Relaxed surfaces of BiPtTe (P213)

Miller indices refer to the conventional cell with roughly a = 6.7 Å. A slab's termination, or an adsorbate's site, needn't be the most stable one. Unless it was free, the lattice is the bulk crystal's, which may come from another functional.

A (100) slab with H added as an adsorbate (Bi8HPt8Te8), relaxed in RPBE with the first 18 atoms held:
25
Lattice="6.8212 0 0 0 6.8212 0 0 0 26.4813" pbc="T T F"
Te 2.528 1.063 6.031
Bi 1.074 4.57 6.001
Pt 3.433 3.484 7.018
Pt 0.209 0.154 7.131
Te 6.046 2.686 7.595
Bi 4.339 6.053 7.646
Bi 2.502 2.358 9.422
Te 0.906 5.791 9.488
Pt 6.789 3.296 10.272
Pt 3.392 6.629 10.328
Bi 5.949 0.732 11.152
Te 4.263 4.107 11.161
Te 2.559 0.697 12.82
Bi 0.872 4.143 12.829
Pt 3.43 3.218 13.653
Pt 0.032 6.707 13.709
Te 5.916 2.381 14.494
Bi 4.319 5.769 14.56
Bi 2.521 2.48 16.307
Te 0.801 5.962 16.35
Pt 6.7 3.319 16.982
Pt 3.403 6.743 17.003
Te 4.255 4.309 17.941
Bi 5.815 0.883 18.062
H 0.431 3.601 18.446
